Relaxed point defects in SrHfN2 (R-3m)

Each is one defect in a periodic cell, named by the atoms that it adds and removes. Nearby atoms may have rearranged, and its site needn't be the most stable one. Unless it was free, the lattice is the bulk crystal's, which may come from another functional.

One N vacancy (Hf16N31Sr16, charge +1), loosely relaxed in r2SCAN:
63
Lattice="6.682 -3.8579 -5.904 0 7.7157 -5.904 6.682 3.8579 5.904" pbc="T T T"
Sr 6.683 3.864 -11.767
N 6.685 1.962 -9.958
N 5.017 4.804 -9.986
N 8.344 4.806 -9.984
Hf 3.355 5.772 -8.86
Sr 6.683 1.9 -5.878
Sr 4.999 4.84 -5.885
Sr 8.372 4.839 -5.887
N 6.684 -0.021 -4.156
N 3.341 0 -4.11
N 10.031 -0.002 -4.11
N 1.665 2.884 -4.124
N 5.005 2.883 -4.135
N 8.357 2.879 -4.136
N 11.698 2.883 -4.124
N 3.344 5.811 -4.133
N 6.686 5.805 -4.121
N 10.023 5.808 -4.128
N 5.007 8.683 -4.117
N 8.357 8.683 -4.116
Hf 6.69 -1.783 -3.013
Hf 4.98 0.985 -2.951
Hf 0.007 3.854 -2.953
Hf 1.774 6.676 -3.021
Hf 11.595 6.677 -3.024
Hf 5.036 6.758 -2.958
Hf 8.329 6.756 -2.958
Hf 3.342 9.636 -2.958
Hf 8.385 0.99 -2.95
Hf 3.352 3.823 -2.945
Hf 10.025 3.826 -2.945
Hf 6.687 3.856 -2.942
N 5.035 -0.951 -1.8
N 8.327 -0.951 -1.799
N 3.36 1.94 -1.799
N 6.686 1.941 -1.804
N 10.008 1.939 -1.799
N 1.688 4.813 -1.81
N 5.018 4.812 -1.808
N 8.345 4.813 -1.807
N 11.673 4.811 -1.811
N 3.352 7.712 -1.772
N 6.683 7.719 -1.788
N 10.018 7.716 -1.771
Sr 3.345 0.012 -0.015
Sr 6.682 0.022 -0.011
Sr 10.019 0.011 -0.016
Sr 1.686 2.888 -0.017
Sr 5.021 2.9 0.008
Sr 8.352 2.9 0.009
Sr 11.684 2.886 -0.018
Sr 3.347 5.786 -0.016
Sr 6.684 5.779 0.005
Sr 10.022 5.788 -0.017
Sr 5.026 8.667 -0.034
Sr 8.342 8.667 -0.034
N 6.685 3.861 1.795
Hf 5.027 4.811 2.944
Hf 8.34 4.809 2.944
Hf 6.689 1.939 2.958
N 5.012 2.894 4.122
N 8.348 2.895 4.121
N 6.684 5.79 4.127

One Hf vacancy (Hf15N32Sr16, charge -4), loosely relaxed in r2SCAN:
63
Lattice="6.682 -3.8579 -5.904 0 7.7157 -5.904 6.682 3.8579 5.904" pbc="T T T"
N 6.681 1.924 -10.054
N 5.009 4.821 -10.055
N 8.358 4.817 -10.056
Hf 5.003 2.887 -8.836
N 6.679 3.855 -7.705
Sr 4.992 -0.932 -5.906
Sr 1.691 4.788 -5.905
Sr 3.382 7.713 -5.904
Sr 6.683 7.713 -5.905
Sr 9.984 7.713 -5.905
Sr 6.683 1.995 -5.818
Sr 5.068 4.79 -5.82
Sr 8.293 4.787 -5.813
N 6.683 0.013 -4.154
N 4.818 2.776 -4.18
N 8.549 2.773 -4.18
N 3.354 5.774 -4.151
N 10.009 5.775 -4.156
N 6.682 6.018 -4.177
N 3.29 -0.027 -4.12
N 10.078 -0.029 -4.12
N 1.627 2.863 -4.121
N 11.738 2.864 -4.119
N 5.018 8.74 -4.12
N 8.349 8.738 -4.12
Hf 5.06 1.059 -2.954
Hf 8.297 1.054 -2.954
Hf 0.001 3.856 -2.954
Hf 3.444 3.852 -2.955
Hf 9.919 3.856 -2.957
Hf 5.071 6.652 -2.952
Hf 6.682 -1.916 -2.931
Hf 1.683 6.747 -2.93
Hf 8.303 6.653 -2.949
N 5.015 -1.026 -1.79
N 8.348 -1.025 -1.788
N 3.355 1.935 -1.75
N 10.012 1.937 -1.753
N 1.627 4.847 -1.788
N 11.738 4.85 -1.789
N 3.286 7.743 -1.788
N 6.682 7.701 -1.753
N 10.072 7.741 -1.791
N 6.682 1.691 -1.732
N 4.816 4.936 -1.729
N 8.547 4.935 -1.728
Sr 5.072 2.925 -0.094
Sr 8.294 2.922 -0.089
Sr 6.681 5.719 -0.089
Sr 1.691 2.924 -0.001
Sr 3.341 5.785 -0.003
Sr 10.023 5.786 -0.003
Sr 4.991 8.646 -0.002
N 6.684 3.859 1.797
Hf 3.341 1.926 2.948
Hf 6.681 1.914 2.925
Hf 10.021 1.928 2.948
Hf 4.996 4.826 2.93
Hf 8.361 4.824 2.927
N 5.007 2.894 4.147
N 8.356 2.894 4.148
N 6.683 5.79 4.147
Sr 6.682 3.856 5.902

One Hf vacancy (Hf15N32Sr16, charge -3, atomic moments summing to 0.7 μB), loosely relaxed in r2SCAN:
63
Lattice="6.682 -3.8579 -5.904 0 7.7157 -5.904 6.682 3.8579 5.904" pbc="T T T"
N 5.012 4.821 -10.05
N 6.682 1.929 -10.045
N 8.354 4.817 -10.046
Hf 5.011 2.889 -8.843
Hf 8.355 2.89 -8.842
N 6.683 3.849 -7.697
Sr 5 -0.934 -5.91
Sr 9.994 7.71 -5.906
Sr 6.685 1.986 -5.815
Sr 5.055 4.791 -5.836
Sr 8.309 4.788 -5.829
N 4.822 2.755 -4.178
N 8.549 2.762 -4.171
N 3.349 5.779 -4.157
N 10.014 5.774 -4.151
N 6.688 6.025 -4.195
N 3.3 -0.027 -4.118
N 6.688 0.004 -4.145
N 10.065 -0.027 -4.118
N 1.633 2.867 -4.117
N 11.731 2.872 -4.115
N 5.015 8.732 -4.122
N 8.352 8.734 -4.124
Hf 5.025 1.022 -2.972
Hf 8.342 1.029 -2.973
Hf 9.947 3.847 -2.958
Hf 3.416 3.867 -2.953
Hf 6.682 9.631 -2.97
Hf 6.68 -1.917 -2.938
Hf 5.022 6.68 -2.936
Hf 8.341 6.688 -2.937
N 5.012 -1.022 -1.783
N 8.35 -1.02 -1.785
N 3.352 1.939 -1.76
N 10.015 1.934 -1.752
N 1.633 4.839 -1.792
N 11.733 4.846 -1.791
N 3.3 7.74 -1.79
N 6.678 7.707 -1.765
N 10.064 7.739 -1.79
N 6.676 1.686 -1.713
N 4.815 4.95 -1.736
N 8.542 4.956 -1.73
Sr 5.056 2.923 -0.078
Sr 8.309 2.921 -0.071
Sr 6.68 5.727 -0.092
Sr 3.371 0.004 -0.002
Sr 6.682 -0.002 -0.002
Sr 1.684 2.917 -0.007
Sr 3.341 5.786 -0.002
Sr 10.023 5.785 -0.002
Sr 8.363 8.646 0.002
Sr 5 8.651 0.002
N 6.681 3.864 1.789
Hf 10.023 1.927 2.949
Hf 5.01 4.822 2.936
Hf 8.353 4.822 2.935
Hf 6.683 7.713 2.95
Hf 3.341 1.927 2.95
N 5.011 2.895 4.14
N 8.354 2.892 4.142
N 6.682 5.784 4.138
Sr 6.683 3.856 5.902

One interstitial N atom (Hf16N33Sr16, charge +1, atomic moments summing to 1.5 μB), loosely relaxed in r2SCAN:
65
Lattice="6.682 -3.8579 -5.904 0 7.7157 -5.904 6.682 3.8579 5.904" pbc="T T T"
N 6.673 1.945 -10.028
N 4.969 4.838 -10.027
N 8.202 4.804 -9.997
Hf 8.298 2.928 -8.87
Hf 9.882 5.878 -8.711
N 6.662 3.846 -7.675
Sr 3.239 7.572 -6.054
Sr 5.035 -0.946 -5.924
Sr 6.669 1.903 -5.923
Sr 9.97 1.96 -5.894
Sr 5.01 4.799 -5.913
Sr 8.324 4.813 -5.873
N 5.266 8.561 -4.163
N 3.343 0.011 -4.124
N 6.68 0.008 -4.11
N 9.963 0.126 -4.083
N 1.653 2.905 -4.131
N 4.994 2.889 -4.124
N 8.313 2.918 -4.12
N 11.666 2.898 -4.126
N 3.352 5.791 -4.11
N 6.663 5.789 -4.112
N 10.014 5.797 -4.126
N 8.337 8.695 -4.115
Hf 3.379 -1.947 -2.989
Hf 6.64 -1.934 -2.98
Hf 4.971 0.985 -2.988
Hf 8.323 1.004 -2.98
Hf 11.636 0.985 -2.971
Hf 6.715 3.844 -2.982
Hf 3.302 3.852 -2.968
Hf 0.013 3.859 -2.938
Hf 10.033 3.874 -2.946
Hf 4.991 6.612 -2.908
Hf 11.662 6.733 -2.947
Hf 8.322 6.757 -2.945
N 4.972 -0.975 -1.794
N 8.304 -0.941 -1.773
N 3.335 1.94 -1.828
N 6.672 1.969 -1.789
N 10.029 1.966 -1.768
N 1.65 4.811 -1.791
N 8.329 4.833 -1.791
N 11.674 4.833 -1.807
N 4.975 4.864 -1.794
N 6.685 7.728 -1.791
N 10.01 7.725 -1.79
N 3.338 7.776 -1.831
Sr 6.7 -0.013 -0.098
Sr 5.074 3.038 -0.137
Sr 10.008 0.032 0.034
Sr 13.304 0.022 0.011
Sr 1.759 2.836 0.041
Sr 8.367 2.904 -0.007
Sr 6.679 5.809 0.015
Sr 10.013 5.784 -0.018
Sr 5.011 8.683 -0.014
Sr 8.341 8.665 0.014
N 4.183 1.413 1.301
N 6.687 3.863 1.794
Hf 8.32 4.858 2.934
Hf 6.804 1.995 3.003
N 4.951 2.875 4.071
N 8.303 2.907 4.102
N 6.687 5.808 4.113

One interstitial N atom (Hf16N33Sr16, charge +3), loosely relaxed in r2SCAN:
65
Lattice="6.682 -3.8579 -5.904 0 7.7157 -5.904 6.682 3.8579 5.904" pbc="T T T"
N 6.684 1.92 -9.998
N 5.058 4.816 -10.004
N 8.307 4.811 -10.003
N 6.681 3.827 -7.696
N 6.68 4.889 -7.152
Sr 6.683 7.577 -5.965
Sr 6.682 1.909 -5.852
Sr 4.798 4.804 -5.733
Sr 8.565 4.81 -5.733
N 6.683 0.027 -4.209
N 3.324 -0.025 -4.122
N 10.042 -0.023 -4.123
N 1.679 2.881 -4.113
N 4.984 2.863 -4.123
N 8.38 2.864 -4.124
N 11.687 2.881 -4.112
N 3.316 5.805 -4.113
N 6.681 5.761 -4.099
N 10.05 5.804 -4.112
N 5.026 8.648 -4.116
N 8.341 8.648 -4.113
Hf 6.683 -1.74 -3.194
Hf 4.98 1.004 -2.965
Hf 8.384 1.003 -2.964
Hf 1.812 6.642 -3.038
Hf 11.552 6.645 -3.039
Hf 3.328 3.78 -2.924
Hf 10.036 3.779 -2.924
Hf 6.683 3.871 -2.91
Hf 5.05 6.751 -2.93
Hf 8.313 6.751 -2.933
N 4.985 -0.959 -1.842
N 8.38 -0.958 -1.846
N 3.36 1.933 -1.805
N 6.682 1.901 -1.824
N 10.004 1.933 -1.805
N 1.674 4.828 -1.8
N 5.021 4.794 -1.798
N 8.341 4.794 -1.798
N 11.689 4.829 -1.803
N 3.322 7.676 -1.805
N 6.683 7.693 -1.796
N 10.04 7.674 -1.805
Sr 1.7 2.885 -0.055
Sr 11.664 2.887 -0.056
Sr 3.339 0.029 -0.036
Sr 10.023 0.029 -0.034
Sr 5.044 2.849 0.006
Sr 8.321 2.848 0.006
Sr 3.364 5.742 -0.015
Sr 9.999 5.739 -0.014
Sr 6.683 5.758 0.012
Sr 5.049 8.647 -0.027
Sr 8.315 8.649 -0.028
Sr 6.68 11.541 -0.013
N 6.683 3.847 1.795
Hf 3.353 1.937 2.932
Hf 6.681 1.905 2.916
Hf 10.013 1.938 2.938
Hf 5.047 4.782 2.94
Hf 8.318 4.784 2.939
Hf 6.684 7.704 2.924
N 4.995 2.867 4.114
N 8.366 2.868 4.112
N 6.682 5.769 4.112

One interstitial N atom (Hf16N33Sr16, charge -1), loosely relaxed in r2SCAN:
65
Lattice="6.682 -3.8579 -5.904 0 7.7157 -5.904 6.682 3.8579 5.904" pbc="T T T"
N 6.715 1.913 -10.045
N 5.009 4.811 -10.017
N 8.362 4.843 -10.042
N 6.711 3.861 -7.72
Sr 6.662 1.934 -5.942
Sr 5.029 4.835 -5.932
Sr 8.397 4.844 -5.94
N 3.384 -0.016 -4.158
N 6.688 0.01 -4.185
N 4.998 2.905 -4.158
N 8.344 2.88 -4.188
N 6.726 5.755 -4.159
N 5.056 8.562 -4.246
N 10.073 -0.028 -4.121
N 1.663 2.89 -4.147
N 11.685 2.883 -4.139
N 3.344 5.79 -4.147
N 10.04 5.802 -4.126
N 8.401 8.662 -4.068
Hf 6.826 9.555 -3.072
Hf 6.701 -1.947 -2.995
Hf 4.984 0.955 -2.989
Hf 8.299 1 -2.992
Hf 3.368 3.841 -2.983
Hf 10.046 3.841 -2.991
Hf 6.678 3.884 -2.989
Hf 1.648 6.733 -2.987
Hf 5.004 6.788 -3.02
Hf 11.656 6.762 -2.984
Hf 3.379 -1.91 -2.944
Hf 9.991 -1.89 -2.933
Hf 11.648 0.951 -2.934
Hf 8.35 6.699 -2.949
N 9.972 2.02 -1.855
N 8.259 -0.968 -1.845
N 5.012 -0.939 -1.812
N 3.362 1.939 -1.828
N 6.703 1.916 -1.828
N 1.663 4.831 -1.811
N 5.01 4.79 -1.828
N 8.334 4.819 -1.816
N 11.698 4.797 -1.818
N 3.388 7.743 -1.82
N 6.734 7.664 -1.84
N 10.068 7.693 -1.774
N 11.139 -0.631 -1.325
Sr 6.659 -0.026 -0.076
Sr 8.366 2.923 -0.066
Sr 5.024 8.76 -0.07
Sr 6.621 11.523 -0.071
Sr 3.309 0.016 -0.022
Sr 11.693 2.84 -0.031
Sr 1.679 2.887 -0.036
Sr 5.034 2.879 -0.005
Sr 3.349 5.786 -0.04
Sr 6.645 5.81 -0.026
Sr 10.016 5.768 -0.024
Sr 8.365 8.673 -0.035
Sr 9.772 0.135 0.127
N 6.792 3.882 1.649
Hf 8.319 4.804 2.885
Hf 6.684 7.719 2.916
N 5.387 2.686 3.811
N 8.423 2.884 4.078
N 6.682 5.742 4.084

One interstitial N atom (Hf16N33Sr16, charge +2, atomic moments summing to 0.7 μB), loosely relaxed in r2SCAN:
65
Lattice="6.682 -3.8579 -5.904 0 7.7157 -5.904 6.682 3.8579 5.904" pbc="T T T"
N 6.684 1.909 -10.016
N 5.055 4.821 -10.008
N 8.31 4.82 -10.008
N 6.679 3.677 -7.619
N 6.682 4.837 -7.23
Sr 6.681 7.581 -5.972
Sr 6.682 1.874 -5.829
Sr 4.839 4.809 -5.748
Sr 8.526 4.815 -5.749
N 6.683 0.022 -4.173
N 3.328 -0.017 -4.137
N 10.04 -0.014 -4.139
N 1.676 2.884 -4.121
N 4.984 2.882 -4.123
N 8.379 2.885 -4.125
N 11.69 2.885 -4.121
N 3.319 5.807 -4.115
N 6.681 5.781 -4.087
N 10.047 5.806 -4.114
N 8.339 8.648 -4.12
N 5.028 8.65 -4.12
Hf 6.683 -1.78 -3.173
Hf 3.342 -1.914 -2.957
Hf 10.021 -1.915 -2.959
Hf 4.983 0.974 -2.951
Hf 8.382 0.973 -2.95
Hf 1.805 6.651 -3.037
Hf 11.558 6.652 -3.037
Hf 3.337 3.778 -2.929
Hf 10.027 3.776 -2.93
Hf 6.683 3.859 -2.917
Hf 5.054 6.752 -2.934
Hf 8.309 6.753 -2.936
N 4.944 -0.91 -1.833
N 8.423 -0.904 -1.836
N 3.349 1.939 -1.803
N 6.682 1.916 -1.814
N 10.016 1.94 -1.802
N 1.675 4.828 -1.805
N 5.019 4.798 -1.793
N 8.343 4.797 -1.794
N 11.687 4.826 -1.807
N 3.321 7.683 -1.805
N 6.683 7.702 -1.786
N 10.042 7.681 -1.805
Sr 1.696 2.885 -0.058
Sr 11.669 2.885 -0.058
Sr 3.335 0.03 -0.031
Sr 10.029 0.03 -0.032
Sr 5.038 2.85 0.012
Sr 8.326 2.85 0.013
Sr 3.357 5.748 -0.015
Sr 10.006 5.746 -0.015
Sr 6.682 5.759 0.011
Sr 5.036 8.653 -0.032
Sr 8.328 8.654 -0.032
Sr 6.68 11.538 -0.009
N 6.682 3.853 1.794
Hf 6.682 1.9 2.909
Hf 5.039 4.792 2.932
Hf 8.323 4.791 2.93
Hf 6.683 7.713 2.926
N 5.003 2.875 4.105
N 8.361 2.876 4.106
N 6.683 5.765 4.108

One interstitial Sr atom (Hf16N32Sr17, charge +2), loosely relaxed in r2SCAN:
65
Lattice="6.682 -3.8579 -5.904 0 7.7157 -5.904 6.682 3.8579 5.904" pbc="T T T"
N 6.673 1.927 -10.019
N 5.005 4.816 -10.02
N 8.267 4.774 -10.01
Hf 8.331 2.89 -8.867
Hf 6.668 5.771 -8.866
Hf 5.006 2.889 -8.842
Hf 10.022 5.797 -8.505
N 6.671 3.85 -7.682
Sr 7.922 -0.709 -6.098
Sr 3.341 7.182 -6.113
Sr 6.682 -3.856 -5.903
Sr 3.341 1.928 -5.873
Sr 10.022 1.928 -5.901
Sr 6.646 1.995 -5.904
Sr 5.056 4.752 -5.903
Sr 6.683 7.716 -5.902
Sr 8.335 4.808 -5.846
Sr 11.712 4.81 -5.847
Sr 10.023 7.735 -5.844
N 3.342 0 -4.099
N 6.656 0.018 -4.084
N 10.024 0.083 -4.104
N 1.67 2.89 -4.101
N 5.012 2.89 -4.101
N 8.352 2.898 -4.115
N 11.693 2.899 -4.115
N 3.341 5.752 -4.087
N 6.693 5.782 -4.114
N 10.024 5.786 -4.088
N 5.102 8.629 -4.106
N 8.361 8.673 -4.115
Hf 5.024 0.954 -2.954
Hf 8.356 0.985 -2.96
Hf 11.687 0.982 -2.96
Hf 3.341 3.878 -2.958
Hf 6.719 3.878 -3.005
Hf 13.328 3.878 -3.007
Hf 5.03 6.747 -2.96
Hf 6.697 9.628 -2.963
Hf 10.024 9.596 -3.013
Hf 10.023 3.864 -2.937
Hf 8.357 6.746 -2.939
N 5.041 -1.001 -1.816
N 6.725 1.928 -1.811
N 10.023 1.945 -1.776
N 8.34 4.816 -1.77
N 11.703 4.816 -1.771
N 1.653 4.863 -1.815
N 5.027 4.862 -1.813
N 6.693 7.708 -1.777
N 10.023 7.731 -1.767
N 8.376 -0.977 -1.74
N 3.34 1.932 -1.744
N 3.342 7.748 -1.743
Sr 5.443 3.149 -0.194
Sr 8.427 2.889 -0.003
Sr 11.619 2.89 -0.003
Sr 6.716 5.854 0.001
Sr 8.308 8.608 0.002
Sr 3.345 1.905 0.666
N 6.711 3.877 1.819
Hf 8.337 4.81 2.948
N 8.323 2.856 4.089
N 6.638 5.788 4.092
N 4.986 2.883 4.165

One interstitial Hf atom (Hf17N32Sr16, charge +4), loosely relaxed in r2SCAN:
65
Lattice="6.682 -3.8579 -5.904 0 7.7157 -5.904 6.682 3.8579 5.904" pbc="T T T"
N 6.701 1.919 -10.029
N 5.013 4.843 -10.032
N 8.291 4.787 -10.001
Hf 6.721 0.095 -8.842
Hf 8.285 2.823 -8.837
Hf 5.011 2.895 -8.835
Hf 3.445 5.769 -8.843
Hf 6.58 5.767 -8.843
Hf 9.616 5.55 -8.663
N 6.651 3.84 -7.704
Sr 8.359 -0.967 -5.889
Sr 6.678 1.929 -5.919
Sr 10.026 1.927 -5.884
Sr 5.009 4.821 -5.92
Sr 11.694 4.829 -5.902
Sr 3.342 7.723 -5.888
Sr 6.683 7.723 -5.886
Sr 10.03 7.712 -5.904
Sr 5.012 -0.888 -5.83
Sr 1.737 4.785 -5.828
Sr 8.287 4.786 -5.829
N 9.988 0.01 -4.161
N 5.01 8.632 -4.162
N 3.335 0.01 -4.105
N 6.69 0.011 -4.106
N 1.68 2.879 -4.102
N 5.012 2.892 -4.134
N 8.342 2.88 -4.103
N 11.693 2.962 -4.092
N 3.355 5.782 -4.101
N 6.667 5.781 -4.101
N 10.006 5.776 -4.126
N 8.415 8.645 -4.096
Hf 5.012 0.937 -3.037
Hf 1.736 1.001 -2.965
Hf 8.285 1.003 -2.963
Hf 3.315 3.876 -3.038
Hf 6.707 3.876 -3.035
Hf 5.01 6.679 -2.968
Hf 9.983 3.953 -2.938
Hf 8.417 6.677 -2.934
Hf 7.091 9.41 -2.756
Hf 11.693 1.438 -2.749
N 5.013 -0.978 -1.799
N 3.317 1.908 -1.849
N 6.705 1.907 -1.845
N 1.663 4.831 -1.8
N 8.359 4.829 -1.8
N 5.009 4.857 -1.846
N 11.693 4.856 -1.808
N 10.052 7.697 -1.803
N 8.291 -1 -1.744
N 10.021 2.002 -1.743
N 3.278 7.679 -1.741
N 6.746 7.68 -1.741
Sr 5.009 2.897 -0.543
Sr 8.346 2.89 0.016
Sr 6.678 5.784 0.018
Sr 10.025 5.787 -0.015
Sr 6.678 11.571 -0.002
N 6.72 3.871 1.741
Hf 5.014 2.886 2.095
N 5.014 2.888 4.066
N 8.417 2.856 4.164
N 6.683 5.862 4.162

N in place of one Sr atom (Hf16N33Sr15, charge +1), loosely relaxed in r2SCAN:
64
Lattice="6.682 -3.8579 -5.904 0 7.7157 -5.904 6.682 3.8579 5.904" pbc="T T T"
N 6.7 1.887 -9.918
N 4.991 4.843 -9.928
N 8.387 4.837 -9.921
Hf 8.303 2.886 -8.864
Hf 6.652 5.74 -8.863
Hf 9.9 5.708 -8.899
Hf 5.023 2.897 -8.829
N 6.68 3.856 -7.675
Sr 5.098 -1.09 -5.905
Sr 3.361 1.94 -5.884
Sr 6.672 1.902 -5.871
Sr 9.978 1.902 -5.934
Sr 4.994 4.82 -5.867
Sr 8.351 4.819 -5.888
Sr 1.607 4.95 -5.907
Sr 6.642 7.68 -5.935
Sr 11.745 4.806 -5.79
Sr 10.044 7.757 -5.784
N 11.675 2.892 -4.179
N 8.348 8.649 -4.177
N 3.384 0.003 -4.131
N 6.71 -0.026 -4.083
N 10.055 -0.015 -4.072
N 1.688 2.922 -4.132
N 5.018 2.891 -4.088
N 8.352 2.889 -4.091
N 3.335 5.82 -4.088
N 6.683 5.783 -4.084
N 10.045 5.79 -4.115
N 5.012 8.715 -4.066
Hf 11.702 1.185 -3.079
Hf 6.886 9.536 -3.08
Hf 3.415 -1.915 -2.931
Hf 8.366 0.933 -2.942
Hf 4.997 0.962 -2.943
Hf 3.337 3.837 -2.943
Hf 6.66 3.83 -2.949
Hf 0.051 3.908 -2.923
Hf 9.998 3.879 -2.93
Hf 8.371 6.7 -2.922
Hf 4.997 6.762 -2.942
N 4.989 -0.971 -1.766
N 3.327 1.922 -1.785
N 6.698 1.921 -1.768
N 10.092 1.934 -1.792
N 1.659 4.8 -1.763
N 5.012 4.836 -1.774
N 8.379 4.827 -1.792
N 11.69 4.812 -1.773
N 10.019 7.72 -1.769
N 6.729 7.766 -1.8
N 8.42 -0.953 -1.729
N 3.381 7.763 -1.731
Sr 3.177 -0.003 -0.013
Sr 1.589 2.753 -0.007
Sr 4.995 2.878 0.038
Sr 8.383 2.905 -0.034
Sr 6.716 5.796 -0.042
N 6.67 3.851 1.801
Hf 8.322 4.802 2.926
N 8.379 2.869 4.001
N 6.685 5.809 4.011
N 5.104 2.968 4.245
N 5.947 3.395 4.933

N in place of one Sr atom (Hf16N33Sr15, charge -1, atomic moments summing to 1.4 μB), loosely relaxed in r2SCAN:
64
Lattice="6.682 -3.8579 -5.904 0 7.7157 -5.904 6.682 3.8579 5.904" pbc="T T T"
N 6.678 1.9 -9.864
N 5.022 4.844 -9.909
N 8.383 4.826 -9.911
Hf 8.332 2.911 -8.853
Hf 6.65 5.745 -8.86
Hf 9.933 5.752 -8.88
Hf 5.071 2.888 -8.843
Hf 3.392 5.793 -8.839
N 6.679 3.865 -7.643
Sr 5.103 -1.087 -5.899
Sr 6.682 1.907 -5.873
Sr 9.993 1.902 -5.917
Sr 3.35 1.973 -5.886
Sr 4.958 4.831 -5.88
Sr 8.345 4.842 -5.879
Sr 11.69 4.797 -5.818
Sr 10.186 7.731 -5.835
N 3.403 0.022 -4.167
N 6.703 -0.02 -4.092
N 10.008 -0.02 -4.115
N 5.027 2.903 -4.093
N 8.361 2.902 -4.098
N 11.686 2.883 -4.144
N 1.69 2.957 -4.144
N 3.318 5.817 -4.097
N 6.667 5.783 -4.11
N 10.044 5.794 -4.101
N 5.024 8.693 -4.099
N 8.364 8.672 -4.141
Hf 5.012 0.961 -2.95
Hf 3.307 3.862 -2.952
Hf 8.373 0.939 -2.946
Hf 0.048 3.885 -2.924
Hf 6.664 3.856 -2.949
Hf 10.007 3.881 -2.914
Hf 5.018 6.769 -2.945
Hf 8.387 6.759 -2.92
N 3.33 1.925 -1.788
N 6.693 1.937 -1.773
N 10.073 1.936 -1.787
N 5.026 4.84 -1.77
N 8.375 4.834 -1.778
N 6.703 7.732 -1.812
N 9.978 7.742 -1.761
N 5.015 -0.942 -1.747
N 8.405 -0.931 -1.738
N 1.685 4.776 -1.734
N 11.682 4.812 -1.745
N 3.35 7.719 -1.746
N 5.945 10.64 -0.992
Sr 3.22 0.008 -0.01
Sr 6.69 -0.009 -0.015
Sr 1.575 2.725 -0.004
Sr 4.997 2.888 0.017
Sr 8.396 2.894 -0.016
Sr 6.727 5.817 -0.027
Sr 8.176 8.944 -0.008
N 6.685 3.854 1.785
Hf 6.812 1.903 2.906
Hf 5.051 4.976 2.887
Hf 8.35 4.797 2.957
N 8.475 2.915 3.977
N 6.679 5.818 4.004
N 4.928 2.916 4.083

N in place of one Sr atom (Hf16N33Sr15, charge -3), loosely relaxed in r2SCAN:
64
Lattice="6.682 -3.8579 -5.904 0 7.7157 -5.904 6.682 3.8579 5.904" pbc="T T T"
N 5.829 4.415 -10.575
N 6.781 1.822 -9.917
N 8.516 4.773 -9.922
N 4.755 4.972 -9.887
Hf 5.143 2.916 -8.967
Hf 6.697 5.708 -8.95
N 6.669 3.871 -7.696
Sr 3.376 1.935 -5.941
Sr 6.721 1.89 -5.922
Sr 4.996 4.825 -5.938
Sr 8.403 4.835 -5.919
Sr 1.601 4.97 -5.918
Sr 3.222 7.702 -5.917
N 3.345 0.031 -4.163
N 9.973 -0.034 -4.186
N 1.722 2.92 -4.168
N 8.384 2.886 -4.151
N 11.7 2.923 -4.179
N 5.033 8.636 -4.171
N 8.345 8.663 -4.154
N 6.677 -0.061 -4.142
N 5.043 2.883 -4.139
N 3.345 5.788 -4.111
N 6.693 5.773 -4.141
N 10.088 5.826 -4.144
Hf 5.014 0.917 -2.957
Hf 8.4 0.923 -2.994
Hf 3.319 3.826 -2.966
Hf 0.03 3.858 -2.965
Hf 6.688 3.853 -2.983
Hf 10.076 3.855 -2.988
Hf 1.72 6.758 -3.004
Hf 5.05 6.763 -2.968
Hf 8.406 6.79 -2.954
N 8.388 -0.962 -1.803
N 3.331 1.909 -1.811
N 6.698 1.917 -1.817
N 10.054 1.916 -1.834
N 5.06 4.805 -1.804
N 8.388 4.818 -1.818
N 11.725 4.808 -1.803
N 6.687 7.737 -1.811
N 4.98 -0.902 -1.725
N 1.719 4.743 -1.738
N 3.404 7.703 -1.739
N 9.928 7.746 -1.723
Sr 6.712 -0.016 -0.031
Sr 10.222 0.019 -0.023
Sr 1.547 2.636 -0.015
Sr 11.767 2.746 -0.018
Sr 4.987 2.865 -0.032
Sr 8.386 2.873 -0.038
Sr 3.376 5.76 -0.024
Sr 6.713 5.825 -0.034
Sr 5.145 8.867 -0.03
N 6.689 3.857 1.694
Hf 3.358 1.933 2.933
Hf 6.672 1.969 2.929
Hf 5.091 4.805 2.941
Hf 8.342 4.796 2.927
Hf 9.96 1.963 2.97
N 5.017 2.888 3.964
N 8.329 2.921 4.018
N 6.68 5.779 3.958

N in place of one Sr atom (Hf16N33Sr15, charge -2, atomic moments summing to 0.7 μB), loosely relaxed in r2SCAN:
64
Lattice="6.682 -3.8579 -5.904 0 7.7157 -5.904 6.682 3.8579 5.904" pbc="T T T"
N 5.028 4.841 -9.891
N 8.377 4.812 -9.913
N 6.674 1.9 -9.845
Hf 8.337 2.935 -8.856
Hf 3.359 5.776 -8.851
Hf 5.079 2.895 -8.842
Hf 6.649 5.76 -8.844
N 6.681 3.868 -7.629
Sr 5.099 -1.086 -5.891
Sr 6.686 1.913 -5.871
Sr 9.996 1.901 -5.914
Sr 3.34 1.978 -5.886
Sr 4.957 4.849 -5.883
Sr 8.352 4.86 -5.88
Sr 10.285 7.7 -5.884
Sr 11.693 4.798 -5.817
N 3.402 0.021 -4.18
N 4.996 8.639 -4.156
N 6.699 -0.018 -4.103
N 9.995 -0.024 -4.14
N 5.026 2.909 -4.102
N 8.365 2.907 -4.103
N 11.691 2.873 -4.143
N 1.686 2.969 -4.145
N 3.305 5.809 -4.096
N 6.675 5.783 -4.117
N 10.05 5.791 -4.094
N 8.404 8.658 -4.129
Hf 9.963 -1.943 -2.974
Hf 3.306 3.867 -2.953
Hf 6.668 3.867 -2.951
Hf 5.018 6.787 -2.962
Hf 8.37 0.938 -2.942
Hf 5.014 0.956 -2.948
Hf 0.052 3.88 -2.916
Hf 10.002 3.893 -2.899
Hf 8.389 6.81 -2.935
N 8.383 -0.933 -1.754
N 3.338 1.923 -1.793
N 6.696 1.934 -1.782
N 10.069 1.935 -1.787
N 5.028 4.832 -1.772
N 8.373 4.818 -1.773
N 6.687 7.717 -1.817
N 5.033 -0.927 -1.746
N 1.687 4.759 -1.722
N 11.68 4.808 -1.73
N 3.347 7.715 -1.742
N 9.969 7.749 -1.744
N 5.934 10.577 -1.017
Sr 3.239 0.009 -0.005
Sr 6.714 0.017 0.016
Sr 1.573 2.707 0.003
Sr 5.004 2.888 0.015
Sr 8.387 2.871 0.009
Sr 6.731 5.82 -0.028
Sr 8.148 8.98 -0.011
N 6.696 3.865 1.782
Hf 5.052 4.956 2.892
Hf 6.706 1.967 3.007
Hf 8.36 4.786 2.963
N 4.899 2.87 4.002
N 8.504 2.941 3.985
N 6.671 5.814 4.011
